Relaxed structures from a DFT study of Cl on O's site in a stack of monoclinic HfO2(010) between TiN(001) electrodes with 7.5 more O per nm²

They can include metastable forms and reference structures, such as a clean host or a free molecule. Learned potentials proposed many of the starting structures, and made any amorphous part.

A periodic cell (ClHf56N60O127Ti60), relaxed in r2SCAN:
304
Lattice="10.59 0 0 3.6134 10.0883 0 0.1705 -0.6816 30.7804" pbc="T T T"
Ti 1.582 4.241 0.059
Ti 3.902 5.963 0.072
Ti 12.762 8.481 0.053
Ti 3.303 1.718 0.179
N 10.101 4.834 0.223
N 5.963 5.486 0.246
N 8.306 7.226 0.161
N 9.601 0.36 0.346
N 1.233 2.156 0.324
N 7.582 3.091 0.341
N 3.6 3.846 0.303
N 12.44 6.372 0.266
N 10.716 8.886 0.261
N 5.313 1.424 0.358
N 4.269 7.971 0.35
N 6.599 9.686 0.353
Ti 8.329 7.222 2.115
Ti 7.703 3.011 2.242
Ti 10.031 4.717 2.151
Ti 9.462 0.492 2.302
N 7.401 0.91 2.255
Ti 5.353 1.333 2.345
N 3.273 1.742 2.349
Ti 1.183 2.171 2.319
N 12.104 4.276 2.272
N 8.025 5.141 2.298
Ti 5.99 5.537 2.292
N 3.909 5.946 2.309
Ti 12.414 6.377 2.321
N 12.751 8.466 2.328
Ti 10.666 8.902 2.262
Ti 6.607 9.677 2.333
N 0.937 0.044 2.367
N 9.746 2.609 2.39
N 5.644 3.443 2.388
Ti 3.619 3.856 2.37
N 10.36 6.801 2.38
N 6.303 7.609 2.385
Ti 4.253 8.038 2.374
N 8.647 9.297 2.367
Ti 12.082 4.291 4.427
Ti 0.909 0.07 4.486
N 9.446 0.491 4.458
Ti 7.392 0.909 4.471
N 5.338 1.329 4.483
Ti 3.285 1.75 4.456
N 1.213 2.178 4.457
Ti 9.736 2.625 4.459
N 7.704 3.025 4.484
Ti 5.671 3.441 4.49
N 3.584 3.855 4.466
N 10.06 4.702 4.452
Ti 8.04 5.11 4.483
N 5.979 5.527 4.47
Ti 3.904 5.954 4.473
N 12.418 6.381 4.471
Ti 10.357 6.798 4.459
N 8.337 7.206 4.489
Ti 6.316 7.617 4.515
N 4.223 8.053 4.476
Ti 12.726 8.468 4.452
N 10.693 8.884 4.459
Ti 8.662 9.283 4.483
N 6.595 9.731 4.485
N 0.921 0.079 6.592
Ti 9.43 0.489 6.598
Ti 5.324 1.326 6.638
N 3.257 1.776 6.577
Ti 1.2 2.232 6.607
N 9.751 2.611 6.574
N 5.647 3.442 6.615
Ti 3.554 3.869 6.566
N 12.093 4.3 6.558
N 8.038 5.107 6.563
Ti 5.984 5.531 6.62
N 3.898 5.962 6.634
Ti 12.406 6.371 6.648
N 10.372 6.768 6.644
Ti 4.188 8.055 6.572
N 12.753 8.466 6.556
N 8.652 9.298 6.552
Ti 6.626 9.738 6.622
N 7.384 0.91 6.687
Ti 7.732 3.005 6.678
N 6.293 7.633 6.67
Ti 10.695 8.897 6.701
Ti 10.068 4.686 6.829
Ti 8.367 7.191 6.79
N 9.471 0.403 8.586
N 5.186 1.456 8.596
N 1.21 2.222 8.59
N 3.539 3.937 8.59
N 4.207 8.064 8.636
N 10.813 8.818 8.605
N 6.574 9.754 8.618
N 7.683 3.021 8.683
N 5.957 5.536 8.676
N 12.433 6.425 8.695
N 8.297 7.074 8.719
Ti 0.893 0.106 8.763
N 10.089 4.681 8.782
Ti 5.637 3.427 8.884
Ti 3.902 5.945 8.856
Ti 6.225 7.666 8.88
Ti 7.481 0.85 9.012
Ti 3.157 1.965 9.15
Ti 12.8 8.411 9.231
Ti 10.362 6.893 9.287
Ti 12.13 4.169 9.441
Ti 9.68 2.622 9.5
Ti 7.98 5.111 9.553
Ti 8.314 9.856 9.669
O 1.058 0.418 10.52
O 6.42 0.367 10.476
O 8.638 1.303 10.612
O 2.722 3.089 10.667
O 5.56 3.301 10.673
O 3.731 0.864 10.775
O 10.883 3.099 10.825
O 3.897 5.894 10.823
O 11.297 7.835 10.814
O 6.038 7.944 10.802
O 9.306 6.2 10.868
O 8.598 3.749 10.982
O 11.941 5.32 10.991
O 13.629 8.433 10.995
O 6.89 5.532 11.062
O 8.527 8.624 11.099
Hf 5.145 4.783 11.942
Hf 4.797 9.135 11.898
Hf 10.247 4.731 11.96
Hf 10.243 9.18 12.025
Hf 12.837 6.822 12.079
Hf 7.566 7.083 12.161
Hf 2.958 1.988 12.337
Hf 8.295 2.136 12.378
O 6.789 0.885 13.028
O 1.474 0.789 13.062
O 4.407 3.303 13.268
O 11.345 5.897 13.303
O 6.057 5.995 13.289
O 9.717 3.319 13.436
O 3.43 5.719 13.446
O 3.654 8.268 13.435
O 11.636 8.37 13.402
O 6.338 8.453 13.361
O 1.805 3.261 13.505
O 7.062 3.369 13.503
O 8.723 5.762 13.469
O 9.011 8.307 13.483
O 9.376 0.847 13.607
O 4.127 0.863 13.637
Hf 5.71 2.006 14.398
Hf 11.005 1.959 14.402
Hf 4.858 7 14.493
Hf 10.219 6.976 14.528
Hf 7.575 9.342 14.804
Hf 12.854 9.27 14.839
Hf 3.03 4.215 14.866
Hf 8.343 4.263 14.915
O 0.331 0.275 15.58
O 5.681 0.293 15.577
O 4.639 5.345 15.696
O 9.972 5.342 15.746
O 4.287 2.859 15.933
O 6.053 7.987 15.9
O 1.634 2.839 16
O 6.941 2.888 16.019
O 9.575 2.864 16.027
O 3.443 7.915 16.024
O 11.408 7.899 15.983
O 8.732 7.954 15.999
O 7.245 5.465 16.117
O 3.011 0.262 16.328
O 8.305 0.25 16.333
O 12.644 5.344 16.251
Hf 5.707 4.264 17.015
Hf 4.841 9.337 17.039
Hf 10.189 9.287 17.031
Hf 11.034 4.21 17.076
Hf 7.325 7.218 17.289
Hf 8.354 1.933 17.496
Hf 3.068 1.969 17.461
Hf 12.816 7.001 17.497
O 1.341 0.92 18.157
O 6.631 0.867 18.182
O 5.833 5.972 18.186
O 11.231 5.898 18.306
O 4.507 3.327 18.495
Cl 8.603 5.618 18.503
O 8.939 8.316 18.547
O 3.65 8.385 18.548
O 9.83 3.241 18.587
O 1.875 3.34 18.61
O 11.607 8.389 18.631
O 6.264 8.458 18.574
O 7.146 3.275 18.69
O 3.222 5.915 18.909
O 3.988 0.881 18.952
O 9.284 0.862 18.983
Hf 5.699 1.928 19.643
Hf 4.881 7.001 19.648
Hf 11.056 1.92 19.663
Hf 10.296 7.045 19.715
Hf 3.132 4.217 20.075
Hf 7.604 9.241 20.073
Hf 12.911 9.26 20.107
Hf 8.426 3.949 20.25
O 0.445 0.185 20.756
O 5.71 0.192 20.768
O 10.088 5.236 20.805
O 4.842 5.281 20.793
O 1.71 2.82 21.13
O 6.2 7.842 21.09
O 6.985 2.731 21.199
O 4.347 2.817 21.166
O 8.843 7.821 21.172
O 11.495 7.849 21.157
O 3.544 7.856 21.233
O 9.671 2.705 21.254
O 7.481 5.231 21.48
O 12.771 5.288 21.51
O 3.07 0.205 21.554
O 8.363 0.194 21.597
Hf 5.772 4.196 22.241
Hf 11.093 4.199 22.249
Hf 4.98 9.227 22.267
Hf 10.251 9.248 22.281
Hf 3.089 1.919 22.671
Hf 7.579 6.969 22.663
Hf 12.884 6.978 22.712
Hf 8.377 1.869 22.77
O 6.656 0.834 23.441
O 1.363 0.856 23.377
O 5.92 5.863 23.452
O 11.227 5.853 23.461
O 4.512 3.317 23.681
O 9.81 3.313 23.697
O 6.378 8.357 23.715
O 9.003 8.352 23.723
O 1.86 3.293 23.765
O 7.136 3.29 23.786
O 3.725 8.361 23.792
O 11.659 8.353 23.772
O 8.606 5.873 24.004
O 4.012 0.881 24.143
O 3.305 5.882 24.055
O 9.304 0.838 24.189
Hf 10.239 6.969 24.836
Hf 11.01 1.931 24.862
Hf 5.693 1.955 24.896
Hf 4.954 6.989 24.863
Hf 3.078 4.195 25.197
Hf 8.357 4.232 25.198
Hf 7.57 9.272 25.311
Hf 12.892 9.219 25.362
O 5.588 0.287 26.116
O 10.872 0.297 26.07
O 9.565 2.913 26.238
O 6.177 7.972 26.206
O 1.651 2.775 26.339
O 6.925 2.851 26.344
O 4.319 2.959 26.276
O 4.536 5.502 26.279
O 9.85 5.46 26.26
O 11.525 7.842 26.264
O 8.859 7.908 26.293
O 12.496 5.231 26.414
O 7.223 5.33 26.412
O 3.591 7.928 26.466
O 8.18 0.247 26.711
O 2.919 0.349 26.669
Hf 10.28 9.088 27.355
Hf 5.036 9.256 27.378
Hf 11.004 4.136 27.556
Hf 5.729 4.403 27.629
Hf 8.327 2.047 27.702
Hf 3.187 2.093 27.821
Hf 2.824 6.439 27.762
Hf 8.318 6.492 27.761
O 10.041 2.603 28.628
O 4.939 2.795 28.721
O 11.676 5.687 28.658
O 6.619 5.907 28.724
O 9.967 7.472 28.747
O 0.629 0.273 28.946
O 1.939 3.278 28.913
O 7.269 3.391 28.919
O 9.258 5.024 28.855
O 4.07 5.334 28.899
O 7.685 8.124 28.898
O 13.007 7.917 29.047
O 6.315 -0.17 29.117
O 5.261 8.145 29.056
O 3.301 0.723 29.204
O 8.53 0.775 29.256
Ti 10.254 1.368 30.054
Ti 10.589 6.113 30.165
Ti 8.885 8.596 30.226
Ti 6.435 7.053 30.276
Ti 8.208 4.334 30.439
Ti 5.773 2.82 30.486
Ti 4.825 9.259 30.568
Ti 7.469 0.289 30.717

A periodic cell (ClHf56N60O127Ti60), relaxed in r2SCAN:
304
Lattice="10.59 0 0 3.6134 10.0883 0 0.1705 -0.6816 30.7804" pbc="T T T"
Ti 1.582 4.239 0.062
Ti 3.901 5.962 0.075
Ti 12.765 8.48 0.055
Ti 3.304 1.719 0.182
N 10.104 4.832 0.228
N 8.307 7.226 0.166
N 9.605 0.358 0.349
N 1.234 2.155 0.326
N 7.584 3.089 0.345
N 3.601 3.845 0.305
N 5.964 5.485 0.25
N 12.442 6.371 0.269
N 10.718 8.885 0.265
N 5.314 1.423 0.361
N 4.27 7.97 0.352
N 6.6 9.685 0.356
Ti 8.331 7.222 2.118
Ti 7.705 3.011 2.245
Ti 10.033 4.716 2.153
Ti 9.464 0.492 2.303
N 7.402 0.909 2.256
Ti 5.355 1.331 2.347
Ti 1.184 2.17 2.321
N 12.106 4.275 2.273
N 8.027 5.14 2.298
Ti 5.991 5.537 2.292
N 3.91 5.946 2.311
Ti 12.415 6.377 2.323
N 12.753 8.465 2.33
Ti 10.668 8.901 2.264
Ti 6.608 9.677 2.334
N 0.939 0.043 2.367
N 3.275 1.742 2.351
N 9.748 2.609 2.391
N 5.646 3.443 2.388
Ti 3.621 3.856 2.371
N 10.362 6.801 2.381
N 6.305 7.609 2.385
Ti 4.256 8.037 2.375
N 8.649 9.297 2.368
Ti 12.084 4.291 4.427
Ti 0.91 0.07 4.486
N 9.448 0.491 4.458
Ti 7.394 0.909 4.471
N 5.34 1.329 4.483
Ti 3.287 1.751 4.456
N 1.215 2.178 4.457
Ti 9.737 2.624 4.459
N 7.706 3.024 4.484
Ti 5.673 3.442 4.49
N 3.585 3.855 4.465
N 10.062 4.702 4.454
Ti 8.042 5.11 4.482
N 5.981 5.527 4.47
Ti 3.905 5.954 4.473
N 12.42 6.381 4.472
Ti 10.359 6.798 4.46
N 8.339 7.206 4.489
Ti 6.317 7.617 4.516
N 4.225 8.053 4.475
Ti 12.728 8.468 4.453
N 10.695 8.883 4.459
Ti 8.664 9.283 4.482
N 6.596 9.731 4.484
N 0.923 0.079 6.59
Ti 9.432 0.49 6.595
Ti 5.326 1.327 6.635
N 3.259 1.776 6.575
Ti 1.201 2.232 6.605
N 9.752 2.611 6.574
N 5.649 3.443 6.613
Ti 3.556 3.869 6.563
N 12.095 4.3 6.559
N 8.039 5.106 6.562
Ti 5.987 5.531 6.617
N 3.9 5.963 6.633
Ti 12.407 6.371 6.646
N 10.374 6.767 6.643
Ti 4.19 8.055 6.569
N 12.755 8.467 6.557
N 8.654 9.299 6.551
Ti 6.628 9.738 6.62
N 7.386 0.91 6.686
Ti 7.735 3.006 6.676
N 6.295 7.633 6.668
Ti 10.695 8.898 6.699
Ti 10.07 4.685 6.825
Ti 8.37 7.19 6.787
N 9.474 0.405 8.584
N 5.187 1.46 8.591
N 1.211 2.224 8.586
N 3.541 3.938 8.585
N 4.21 8.065 8.633
N 10.813 8.818 8.602
N 6.577 9.755 8.614
N 7.685 3.022 8.681
N 5.958 5.536 8.672
N 12.434 6.425 8.691
N 8.3 7.07 8.716
Ti 0.896 0.105 8.756
N 10.091 4.681 8.78
Ti 3.903 5.946 8.848
Ti 5.638 3.428 8.879
Ti 6.228 7.664 8.871
Ti 7.485 0.851 9.005
Ti 3.159 1.967 9.143
Ti 12.801 8.413 9.221
Ti 10.363 6.893 9.283
Ti 12.133 4.171 9.429
Ti 9.684 2.62 9.498
Ti 7.984 5.109 9.546
Ti 8.316 9.859 9.658
O 1.067 0.422 10.513
O 6.422 0.373 10.467
O 8.642 1.302 10.611
O 2.723 3.094 10.658
O 5.561 3.301 10.669
O 3.736 0.868 10.768
O 10.885 3.094 10.824
O 3.897 5.896 10.821
O 11.298 7.836 10.809
O 6.04 7.943 10.795
O 9.307 6.201 10.869
O 8.601 3.749 10.98
O 11.94 5.318 10.981
O 13.63 8.437 10.984
O 6.894 5.53 11.053
O 8.531 8.626 11.083
Hf 5.15 4.784 11.934
Hf 4.799 9.136 11.887
Hf 10.251 4.727 11.952
Hf 10.245 9.185 12.013
Hf 12.838 6.823 12.064
Hf 7.568 7.087 12.147
Hf 2.955 1.992 12.325
Hf 8.296 2.137 12.373
O 1.47 0.793 13.049
O 6.785 0.894 13.015
O 4.406 3.306 13.259
O 11.342 5.904 13.285
O 6.06 6.008 13.274
O 6.335 8.463 13.346
O 9.721 3.319 13.437
O 3.417 5.729 13.445
O 3.646 8.277 13.425
O 11.631 8.379 13.399
O 1.809 3.264 13.5
O 7.067 3.378 13.496
O 8.712 5.768 13.481
O 9.006 8.312 13.463
O 4.12 0.871 13.633
O 9.368 0.852 13.617
Hf 5.712 2.011 14.389
Hf 11.014 1.95 14.401
Hf 4.851 7.005 14.475
Hf 10.221 6.986 14.508
Hf 7.576 9.348 14.788
Hf 12.861 9.27 14.838
Hf 3.042 4.21 14.859
Hf 8.364 4.247 14.91
O 0.354 0.249 15.56
O 5.692 0.285 15.554
O 4.722 5.287 15.595
O 10.009 5.326 15.701
O 4.285 2.842 15.938
O 6.073 7.972 15.873
O 1.638 2.834 15.988
O 6.946 2.878 15.996
O 9.586 2.853 16.024
O 3.447 7.888 16.029
O 8.743 7.945 15.97
O 11.415 7.903 15.972
O 3.024 0.251 16.336
O 8.328 0.251 16.349
O 12.693 5.323 16.301
O 7.379 5.392 16.291
Hf 5.693 4.251 17.025
Hf 4.854 9.317 17.041
Hf 10.194 9.296 17.024
Hf 11.018 4.212 17.066
Hf 7.354 7.197 17.239
Hf 3.048 1.967 17.454
Hf 8.331 1.954 17.484
Hf 12.786 7.01 17.493
O 5.626 6.04 18.02
O 1.306 0.932 18.13
O 6.609 0.897 18.153
O 11.036 5.949 18.204
O 4.476 3.336 18.491
O 3.634 8.402 18.539
O 8.964 8.354 18.512
O 9.766 3.337 18.582
O 1.84 3.356 18.612
O 11.606 8.401 18.637
O 6.268 8.451 18.557
O 7.122 3.31 18.682
O 3.96 0.89 18.965
O 9.256 0.916 19.008
O 3.095 5.96 18.996
Cl 8.06 5.988 19.171
Hf 5.683 1.925 19.646
Hf 4.865 7.005 19.626
Hf 11.044 1.935 19.657
Hf 10.281 7.045 19.722
Hf 3.127 4.213 20.081
Hf 7.603 9.232 20.063
Hf 12.909 9.27 20.102
Hf 8.438 3.891 20.251
O 0.465 0.188 20.725
O 5.722 0.186 20.746
O 4.907 5.254 20.726
O 10.144 5.205 20.765
O 1.719 2.814 21.121
O 6.202 7.825 21.08
O 6.991 2.695 21.189
O 4.353 2.813 21.174
O 11.501 7.841 21.153
O 3.546 7.865 21.231
O 8.855 7.851 21.219
O 9.697 2.679 21.268
O 3.084 0.192 21.559
O 8.375 0.183 21.613
O 2.231 5.26 21.567
O 7.569 5.116 21.66
Hf 5.782 4.189 22.252
Hf 11.101 4.197 22.257
Hf 4.986 9.223 22.258
Hf 10.248 9.244 22.287
Hf 3.09 1.913 22.672
Hf 7.583 6.957 22.684
Hf 12.883 6.985 22.715
Hf 8.373 1.864 22.781
O 6.645 0.833 23.438
O 1.354 0.857 23.363
O 5.883 5.874 23.437
O 11.202 5.865 23.445
O 4.509 3.318 23.688
O 9.804 3.32 23.703
O 6.374 8.356 23.717
O 9.004 8.356 23.746
O 1.857 3.287 23.771
O 7.125 3.273 23.809
O 3.722 8.366 23.788
O 11.655 8.355 23.781
O 3.279 5.899 24.085
O 8.583 5.898 24.066
O 9.298 0.841 24.201
O 4.005 0.881 24.152
Hf 11.01 1.929 24.863
Hf 5.689 1.952 24.905
Hf 4.944 6.995 24.867
Hf 10.239 6.968 24.851
Hf 3.078 4.192 25.201
Hf 8.354 4.224 25.211
Hf 7.574 9.265 25.314
Hf 12.892 9.216 25.367
O 5.591 0.282 26.121
O 10.879 0.291 26.066
O 9.567 2.905 26.244
O 6.179 7.968 26.209
O 1.652 2.771 26.342
O 4.32 2.959 26.283
O 4.537 5.499 26.283
O 9.853 5.453 26.275
O 11.53 7.838 26.276
O 8.862 7.906 26.309
O 6.923 2.845 26.357
O 12.495 5.225 26.422
O 7.223 5.32 26.429
O 3.592 7.927 26.47
O 8.183 0.245 26.717
O 2.924 0.346 26.675
Hf 10.282 9.086 27.363
Hf 5.04 9.255 27.382
Hf 11.005 4.132 27.563
Hf 5.727 4.401 27.636
Hf 8.326 2.043 27.709
Hf 3.188 2.09 27.825
Hf 2.823 6.437 27.764
Hf 8.319 6.488 27.769
O 10.039 2.602 28.636
O 4.94 2.79 28.727
O 11.677 5.684 28.664
O 6.618 5.908 28.732
O 9.969 7.469 28.756
O 0.63 0.273 28.948
O 1.94 3.275 28.917
O 7.269 3.391 28.927
O 9.259 5.022 28.865
O 4.069 5.332 28.902
O 7.687 8.122 28.904
O 6.314 -0.172 29.124
O 13.009 7.915 29.05
O 5.263 8.145 29.06
O 3.301 0.72 29.209
O 8.53 0.77 29.261
Ti 10.256 1.365 30.058
Ti 10.591 6.113 30.17
Ti 8.884 8.595 30.232
Ti 6.436 7.051 30.282
Ti 8.21 4.331 30.445
Ti 5.775 2.819 30.491
Ti 4.828 9.259 30.571
Ti 7.469 0.287 30.721

A periodic cell (ClHf56N60O127Ti60), relaxed in HSE06:
304
Lattice="10.59 0 0 3.6134 10.0883 0 0.1705 -0.6816 30.7804" pbc="T T T"
Ti 1.627 4.25 0.088
Ti 3.916 5.941 0.109
Ti 12.743 8.46 0.086
Ti 3.297 1.737 0.212
N 8.302 7.255 0.184
N 1.229 2.146 0.348
N 3.592 3.844 0.325
N 10.1 4.872 0.253
N 5.981 5.51 0.258
N 12.436 6.381 0.291
N 10.726 8.863 0.292
N 9.63 0.339 0.371
N 5.306 1.416 0.383
N 7.547 3.109 0.374
N 4.282 7.974 0.381
N 6.577 9.68 0.383
Ti 10.005 4.733 2.126
Ti 8.336 7.24 2.119
N 7.401 0.914 2.24
Ti 9.468 0.492 2.283
Ti 5.35 1.307 2.349
Ti 1.174 2.191 2.345
Ti 7.678 2.989 2.291
N 12.098 4.281 2.275
N 8.028 5.155 2.314
Ti 5.993 5.581 2.338
N 3.912 5.942 2.309
N 12.756 8.464 2.347
Ti 10.679 8.927 2.293
N 0.937 0.044 2.389
N 3.271 1.75 2.365
N 9.75 2.609 2.402
N 5.636 3.446 2.399
Ti 3.658 3.862 2.415
Ti 12.422 6.354 2.354
N 10.357 6.792 2.413
N 6.309 7.61 2.394
Ti 4.236 8.028 2.402
N 8.643 9.304 2.393
Ti 6.604 9.656 2.364
Ti 12.062 4.273 4.421
Ti 0.896 0.09 4.484
N 9.445 0.488 4.457
Ti 7.393 0.91 4.472
N 5.34 1.333 4.485
Ti 3.299 1.731 4.459
N 1.212 2.171 4.457
Ti 9.722 2.636 4.45
N 7.706 3.037 4.482
Ti 5.681 3.438 4.488
N 3.578 3.851 4.464
N 10.064 4.698 4.453
Ti 8.044 5.109 4.483
N 5.984 5.522 4.469
Ti 3.904 5.955 4.473
N 12.415 6.388 4.473
Ti 10.355 6.8 4.46
N 8.335 7.211 4.49
Ti 6.337 7.635 4.522
N 4.231 8.058 4.477
Ti 12.718 8.473 4.455
N 10.693 8.872 4.462
Ti 8.676 9.273 4.492
N 6.596 9.739 4.485
N 9.756 2.605 6.549
Ti 3.572 3.879 6.539
N 12.09 4.299 6.55
N 8.041 5.117 6.53
Ti 4.151 8.049 6.527
N 12.762 8.464 6.547
N 8.649 9.3 6.541
N 0.924 0.071 6.578
Ti 9.434 0.515 6.595
N 3.259 1.777 6.554
Ti 1.204 2.254 6.577
Ti 7.721 2.98 6.649
N 5.644 3.445 6.597
Ti 5.977 5.556 6.588
N 3.897 5.968 6.635
Ti 12.404 6.329 6.604
N 10.37 6.754 6.628
Ti 6.637 9.719 6.596
N 7.385 0.906 6.703
Ti 5.319 1.326 6.657
N 6.301 7.629 6.667
Ti 10.719 8.921 6.651
Ti 10.062 4.669 6.824
Ti 8.395 7.176 6.816
N 9.48 0.411 8.562
N 5.16 1.478 8.572
N 1.235 2.228 8.559
N 3.527 3.934 8.56
N 4.219 8.066 8.614
N 10.849 8.8 8.574
N 6.58 9.766 8.594
Ti 0.901 0.089 8.729
N 7.674 3.046 8.653
N 5.961 5.527 8.651
N 12.416 6.402 8.684
N 8.299 7.036 8.689
N 10.094 4.653 8.758
Ti 3.889 5.967 8.819
Ti 5.659 3.447 8.85
Ti 6.18 7.659 8.85
Ti 7.508 0.793 8.968
Ti 3.13 2.014 9.109
Ti 12.851 8.399 9.17
Ti 10.43 6.925 9.252
Ti 12.116 4.206 9.413
Ti 9.656 2.643 9.502
Ti 7.984 5.151 9.53
Ti 4.655 -0.195 9.677
O 6.417 0.335 10.409
O 1.05 0.404 10.475
O 8.617 1.32 10.576
O 2.687 3.094 10.627
O 5.548 3.326 10.626
O 3.718 0.9 10.747
O 10.861 3.108 10.788
O 3.875 5.895 10.793
O 9.3 6.204 10.82
O 11.279 7.827 10.813
O 6.026 7.946 10.778
O 8.594 3.756 10.957
O 11.924 5.314 10.965
O 6.894 5.541 11.027
O 13.624 8.428 10.954
O 8.505 8.642 11.066
Hf 10.225 4.747 11.933
Hf 5.137 4.8 11.899
Hf 4.783 9.14 11.867
Hf 12.827 6.829 12.046
Hf 10.229 9.183 11.993
Hf 7.553 7.097 12.132
Hf 2.944 2.012 12.318
Hf 8.291 2.141 12.354
O 1.456 0.809 13.02
O 6.769 0.9 12.976
O 4.408 3.317 13.236
O 6.043 6.012 13.248
O 11.331 5.916 13.266
O 6.324 8.463 13.343
O 9.716 3.325 13.414
O 3.421 5.733 13.432
O 8.72 5.768 13.449
O 3.638 8.273 13.409
O 11.614 8.389 13.393
O 1.809 3.262 13.506
O 7.072 3.359 13.501
O 8.992 8.307 13.452
O 4.107 0.883 13.627
O 9.361 0.861 13.602
Hf 5.705 2.009 14.379
Hf 10.999 1.962 14.391
Hf 4.851 7.009 14.47
Hf 10.212 6.985 14.505
Hf 12.849 9.276 14.825
Hf 7.57 9.351 14.785
Hf 3.035 4.227 14.854
Hf 8.349 4.266 14.902
O 5.682 0.294 15.549
O 0.331 0.276 15.562
O 9.979 5.345 15.723
O 4.647 5.351 15.674
O 4.288 2.87 15.92
O 6.052 7.99 15.886
O 1.635 2.848 15.994
O 6.941 2.897 16.012
O 9.574 2.874 16.019
O 3.441 7.924 16.013
O 11.404 7.904 15.971
O 8.728 7.969 15.984
O 7.249 5.464 16.112
O 12.648 5.345 16.249
O 3.009 0.263 16.321
O 8.302 0.25 16.329
Hf 5.707 4.27 17.005
Hf 4.843 9.341 17.03
Hf 10.188 9.292 17.02
Hf 11.036 4.217 17.069
Hf 7.324 7.216 17.276
Hf 8.351 1.934 17.491
Hf 3.064 1.97 17.453
Hf 12.814 7.004 17.49
O 1.343 0.922 18.151
O 6.629 0.87 18.172
O 5.837 5.974 18.178
O 11.231 5.902 18.298
O 4.509 3.322 18.487
Cl 8.608 5.61 18.492
O 8.937 8.305 18.541
O 3.65 8.38 18.543
O 9.832 3.236 18.583
O 1.876 3.334 18.61
O 11.606 8.384 18.629
O 6.264 8.451 18.566
O 7.15 3.267 18.695
O 3.99 0.882 18.95
O 3.222 5.917 18.91
O 9.286 0.864 18.984
Hf 5.697 1.924 19.643
Hf 4.88 6.997 19.646
Hf 11.054 1.917 19.663
Hf 10.295 7.041 19.715
Hf 3.133 4.219 20.076
Hf 7.605 9.241 20.07
Hf 12.912 9.262 20.107
Hf 8.427 3.951 20.253
O 0.442 0.183 20.757
O 5.708 0.188 20.767
O 10.086 5.232 20.805
O 4.84 5.277 20.793
O 1.709 2.824 21.135
O 6.2 7.847 21.088
O 6.986 2.735 21.205
O 4.347 2.821 21.171
O 8.842 7.824 21.176
O 3.543 7.86 21.238
O 11.494 7.853 21.156
O 9.67 2.711 21.262
O 7.477 5.227 21.487
O 12.768 5.283 21.518
O 3.069 0.202 21.559
O 8.362 0.191 21.605
Hf 5.772 4.192 22.25
Hf 11.094 4.197 22.26
Hf 4.983 9.225 22.274
Hf 10.253 9.247 22.287
Hf 3.087 1.914 22.68
Hf 7.577 6.962 22.67
Hf 12.881 6.973 22.719
Hf 8.377 1.863 22.781
O 6.657 0.833 23.445
O 1.364 0.854 23.384
O 5.917 5.862 23.455
O 11.223 5.853 23.466
O 4.514 3.307 23.693
O 9.813 3.299 23.713
O 6.377 8.348 23.719
O 9.003 8.342 23.73
O 1.861 3.286 23.78
O 7.138 3.284 23.799
O 3.722 8.35 23.803
O 11.658 8.345 23.779
O 8.599 5.87 24.026
O 3.297 5.878 24.075
O 9.301 0.838 24.216
O 4.011 0.88 24.162
Hf 10.232 6.965 24.849
Hf 5.696 1.949 24.912
Hf 11.014 1.921 24.881
Hf 4.946 6.977 24.872
Hf 3.084 4.188 25.219
Hf 8.363 4.223 25.22
Hf 7.574 9.268 25.323
Hf 12.894 9.214 25.38
O 5.599 0.273 26.122
O 10.887 0.276 26.081
O 6.171 7.971 26.204
O 9.58 2.912 26.269
O 4.332 2.953 26.299
O 4.544 5.488 26.292
O 9.854 5.454 26.279
O 8.859 7.901 26.315
O 11.513 7.852 26.265
O 1.662 2.766 26.356
O 6.943 2.834 26.356
O 12.51 5.215 26.456
O 7.238 5.311 26.451
O 3.586 7.913 26.496
O 2.933 0.329 26.711
O 8.196 0.233 26.762
Hf 10.281 9.083 27.379
Hf 5.046 9.23 27.396
Hf 11.016 4.123 27.585
Hf 8.339 2.043 27.735
Hf 5.739 4.396 27.661
Hf 2.834 6.421 27.806
Hf 8.341 6.476 27.788
Hf 3.201 2.088 27.851
O 10.062 2.586 28.66
O 11.673 5.678 28.692
O 4.944 2.801 28.758
O 6.636 5.913 28.75
O 9.972 7.466 28.773
O 1.95 3.276 28.937
O 7.284 3.397 28.925
O 9.264 5.019 28.903
O 4.092 5.332 28.929
O 7.707 8.116 28.934
O 0.645 0.239 28.974
O 13.02 7.891 29.094
O 5.294 8.139 29.095
O 6.336 -0.186 29.155
O 3.313 0.739 29.249
O 8.535 0.806 29.322
Ti 10.302 1.331 30.046
Ti 10.587 6.075 30.188
Ti 8.906 8.576 30.225
Ti 6.448 7.016 30.303
Ti 5.724 2.834 30.543
Ti 8.142 4.301 30.475
Ti 4.853 9.212 30.609
Ti 7.443 0.343 30.76
